Relaxed structures: P6/mmm YbSi2(11-21) on P63/mmc Cd(10-10)

2 cells of YbSi2(11-21) on 4 of Cd(10-10), with [2-1-1-3] along [1-210]; the film is strained by +3.9% and −0.9% in the plane and −1.8% along its normal. The learned potential PET-MAD placed the film on the substrate, for up to three pairs of terminations. DFT then relaxed up to 6 Å on each side of the interface, with the rest of the substrate held and the rest of the film rigid, and the same atoms of each slab alone.

The interface (40 Cd, 28 Si and 14 Yb atoms), relaxed in r2SCAN+rVV10:
82
Lattice="-5.9618 0 0 -2.9809 -11.0972 0 0 0 38.4" pbc="T T F"
Cd -5.953 -6.947 7.02
Cd -2.972 -6.947 7.02
Cd -5.953 -1.399 7.02
Cd -2.972 -1.399 7.02
Cd -7.449 -9.715 7.492
Cd -4.468 -9.715 7.492
Cd -4.468 -4.167 7.492
Cd -1.487 -4.167 7.492
Cd -7.452 -6.936 9.653
Cd -4.471 -6.936 9.653
Cd -4.471 -1.388 9.653
Cd -1.49 -1.388 9.653
Cd -5.963 -9.706 10.307
Cd -2.982 -9.706 10.307
Cd -5.963 -4.158 10.307
Cd -2.982 -4.158 10.307
Cd -5.962 -6.936 12.181
Cd -2.981 -6.936 12.181
Cd -5.962 -1.387 12.181
Cd -2.981 -1.387 12.181
Cd -7.452 -9.71 13.041
Cd -4.471 -9.71 13.041
Cd -4.471 -4.162 13.041
Cd -1.49 -4.162 13.041
Cd -4.608 -6.999 14.713
Cd -1.357 -1.282 14.789
Cd -7.528 -6.791 14.859
Cd -4.39 -1.441 14.887
Cd -6.068 -9.7 15.585
Cd -3.037 -9.41 15.614
Cd -2.73 -3.952 15.625
Cd -5.703 -4.309 15.687
Cd -3.449 -6.474 17.27
Cd -2.677 -1.097 17.409
Cd -5.751 -0.675 17.477
Cd -6.381 -6.508 17.727
Cd -4.777 -9.095 18.094
Cd -6.826 -3.386 18.177
Cd -7.667 -9.148 18.306
Cd -3.75 -3.736 18.32
Si -2.181 -5.617 19.774
Si -3.602 -0.135 19.796
Si -5.074 -2.063 19.93
Si -3.42 -7.698 20.007
Yb -3.564 -10.582 20.805
Yb -5.176 -5.044 20.829
Si -5.187 -7.914 21.538
Si -0.758 -2.379 21.571
Si -6.437 -9.881 21.717
Si -2.037 -4.328 21.734
Yb -3.573 -1.716 22.538
Yb -2.047 -7.259 22.556
Si -8.043 -10.253 23.363
Si -3.639 -4.702 23.368
Si -4.975 -6.627 23.478
Si -0.517 -1.038 23.468
Yb -5.026 -9.56 24.326
Yb -6.537 -4.005 24.331
Si -6.56 -6.983 25.146
Si -2.088 -1.434 25.146
Si -8.029 -8.805 25.161
Si -3.557 -3.256 25.161
Yb -3.537 -6.25 26.039
Yb -5.027 -0.702 26.039
Si -3.493 -9.267 26.943
Si -4.983 -3.719 26.943
Si -6.464 -5.559 26.968
Si -1.993 -0.01 26.968
Yb -6.428 -8.546 27.863
Yb -1.956 -2.998 27.863
Si -3.496 -7.8 28.739
Si -2.012 -5.943 28.711
Si -4.987 -2.251 28.739
Si -3.502 -0.394 28.711
Yb -3.423 -10.809 29.686
Yb -4.914 -5.26 29.686
Si -6.316 -10.146 30.646
Si -1.844 -4.598 30.646
Si -4.806 -8.252 30.664
Si -6.297 -2.704 30.664
Yb -7.781 -7.568 31.246
Yb -3.309 -2.02 31.246

The strained slab of P6/mmm YbSi2(11-21) alone (28 Si and 14 Yb atoms), relaxed in r2SCAN+rVV10:
42
Lattice="-5.9618 0 0 -2.9809 -11.0972 0 0 0 25.6" pbc="T T F"
Si -3.304 -7.766 7.172
Si -1.817 -5.987 7.179
Si -4.794 -2.217 7.172
Si -3.307 -0.439 7.179
Yb -3.426 -10.671 7.989
Yb -4.917 -5.123 7.989
Si -6.422 -9.924 8.86
Si -4.919 -8.058 8.855
Si -1.951 -4.375 8.86
Si -6.409 -2.51 8.855
Yb -7.879 -7.389 9.885
Yb -3.408 -1.841 9.885
Si -7.852 -10.377 10.666
Si -4.889 -6.654 10.724
Si -3.381 -4.828 10.666
Si -0.418 -1.105 10.724
Yb -4.872 -9.648 11.607
Yb -6.363 -4.099 11.607
Si -6.39 -7.093 12.441
Si -1.919 -1.545 12.441
Si -7.859 -8.915 12.456
Si -3.388 -3.366 12.456
Yb -3.367 -6.361 13.334
Yb -4.858 -0.812 13.334
Si -3.324 -9.378 14.239
Si -4.814 -3.829 14.239
Si -6.295 -5.669 14.264
Si -1.824 -0.12 14.264
Yb -6.258 -8.657 15.159
Yb -1.787 -3.108 15.159
Si -3.327 -7.91 16.035
Si -1.843 -6.053 16.006
Si -4.817 -2.361 16.035
Si -3.333 -0.504 16.006
Yb -3.254 -10.919 16.981
Yb -4.744 -5.37 16.981
Si -6.146 -10.257 17.942
Si -1.675 -4.708 17.942
Si -4.637 -8.362 17.959
Si -6.127 -2.814 17.959
Yb -7.611 -7.679 18.542
Yb -3.14 -2.13 18.542

The interface (40 Cd, 28 Si and 14 Yb atoms), relaxed in r2SCAN+rVV10:
82
Lattice="-5.9618 0 0 -2.9809 -11.0972 0 0 0 38.4" pbc="T T F"
Cd -5.953 -6.947 6.87
Cd -2.972 -6.947 6.87
Cd -5.953 -1.399 6.87
Cd -2.972 -1.399 6.87
Cd -7.449 -9.715 7.341
Cd -4.468 -9.715 7.341
Cd -4.468 -4.167 7.341
Cd -1.487 -4.167 7.341
Cd -7.452 -6.936 9.502
Cd -4.471 -6.936 9.502
Cd -4.471 -1.388 9.502
Cd -1.49 -1.388 9.502
Cd -5.963 -9.706 10.156
Cd -2.982 -9.706 10.156
Cd -5.963 -4.158 10.156
Cd -2.982 -4.158 10.156
Cd -5.962 -6.936 12.03
Cd -2.981 -6.936 12.03
Cd -5.962 -1.387 12.03
Cd -2.981 -1.387 12.03
Cd -7.452 -9.71 12.89
Cd -4.471 -9.71 12.89
Cd -4.471 -4.162 12.89
Cd -1.49 -4.162 12.89
Cd -4.432 -6.93 14.618
Cd -7.458 -6.788 14.587
Cd -1.47 -1.423 14.625
Cd -4.501 -1.474 14.653
Cd -5.934 -9.514 15.422
Cd -2.959 -9.985 15.575
Cd -6.021 -4.051 15.558
Cd -3.059 -4.105 15.65
Cd -2.929 -0.98 17.041
Cd -5.942 -6.802 17.132
Cd -3.001 -6.841 17.224
Cd -7.339 -9.264 18.042
Cd -5.744 -1.227 18.039
Cd -1.685 -3.465 18.198
Cd -4.351 -9.518 18.265
Cd -4.75 -4.234 18.364
Yb -7.368 -6.387 19.992
Yb -2.972 -0.78 20.051
Si -4.318 -5.802 20.644
Si -2.853 -3.834 20.641
Si -5.952 -0.045 20.577
Si -7.268 -9.393 20.739
Yb -5.833 -3.111 21.57
Yb -4.369 -8.67 21.671
Si -7.315 -7.877 22.514
Si -5.797 -6.057 22.461
Si -2.852 -2.353 22.476
Si -1.281 -0.578 22.493
Yb -2.849 -5.331 23.344
Yb -7.328 -10.905 23.365
Si -2.851 -8.365 24.233
Si -4.326 -2.82 24.226
Si -4.353 -10.165 24.274
Si -5.836 -4.601 24.28
Yb -5.874 -7.616 25.101
Yb -1.403 -2.067 25.101
Si -5.861 -10.609 25.979
Si -2.858 -6.882 25.994
Si -1.389 -5.06 25.979
Si -4.348 -1.333 25.994
Yb -2.827 -9.898 26.903
Yb -4.317 -4.349 26.903
Si -5.785 -9.187 27.812
Si -4.277 -7.337 27.795
Si -1.314 -3.638 27.812
Si -5.768 -1.788 27.795
Yb -7.219 -6.632 28.633
Yb -2.748 -1.083 28.633
Si -7.167 -9.623 29.657
Si -4.215 -5.934 29.665
Si -2.696 -4.074 29.657
Si -5.705 -0.386 29.665
Yb -4.179 -8.886 30.706
Yb -5.669 -3.337 30.706
Si -7.232 -8.07 31.385
Si -5.786 -6.259 31.379
Si -2.761 -2.522 31.385
Si -1.315 -0.711 31.379

The strained slab of P6/mmm YbSi2(11-21) alone (28 Si and 14 Yb atoms), relaxed in r2SCAN+rVV10:
42
Lattice="-5.9618 0 0 -2.9809 -11.0972 0 0 0 25.6" pbc="T T F"
Yb -7.38 -6.324 7.197
Yb -2.908 -0.775 7.197
Si -7.293 -9.307 7.724
Si -4.339 -5.683 7.732
Si -2.822 -3.759 7.724
Si -5.829 -0.134 7.732
Yb -4.271 -8.646 8.783
Yb -5.762 -3.097 8.783
Si -7.214 -7.929 9.642
Si -5.728 -6.076 9.611
Si -2.743 -2.381 9.642
Si -1.256 -0.528 9.611
Yb -7.251 -10.897 10.488
Yb -2.78 -5.349 10.488
Si -4.238 -10.176 11.437
Si -2.772 -8.35 11.363
Si -5.729 -4.628 11.437
Si -4.263 -2.802 11.363
Yb -5.763 -7.632 12.258
Yb -1.291 -2.083 12.258
Si -5.749 -10.625 13.136
Si -7.24 -5.076 13.136
Si -2.747 -6.898 13.151
Si -4.237 -1.349 13.151
Yb -2.715 -9.914 14.06
Yb -4.206 -4.365 14.06
Si -5.674 -9.203 14.969
Si -4.166 -7.353 14.952
Si -1.203 -3.654 14.969
Si -5.657 -1.804 14.952
Yb -7.108 -6.648 15.79
Yb -2.636 -1.099 15.79
Si -7.056 -9.639 16.814
Si -4.104 -5.95 16.822
Si -2.584 -4.09 16.814
Si -5.594 -0.402 16.822
Yb -4.067 -8.902 17.863
Yb -5.558 -3.353 17.863
Si -7.121 -8.086 18.542
Si -5.675 -6.275 18.536
Si -2.65 -2.537 18.542
Si -1.204 -0.727 18.536
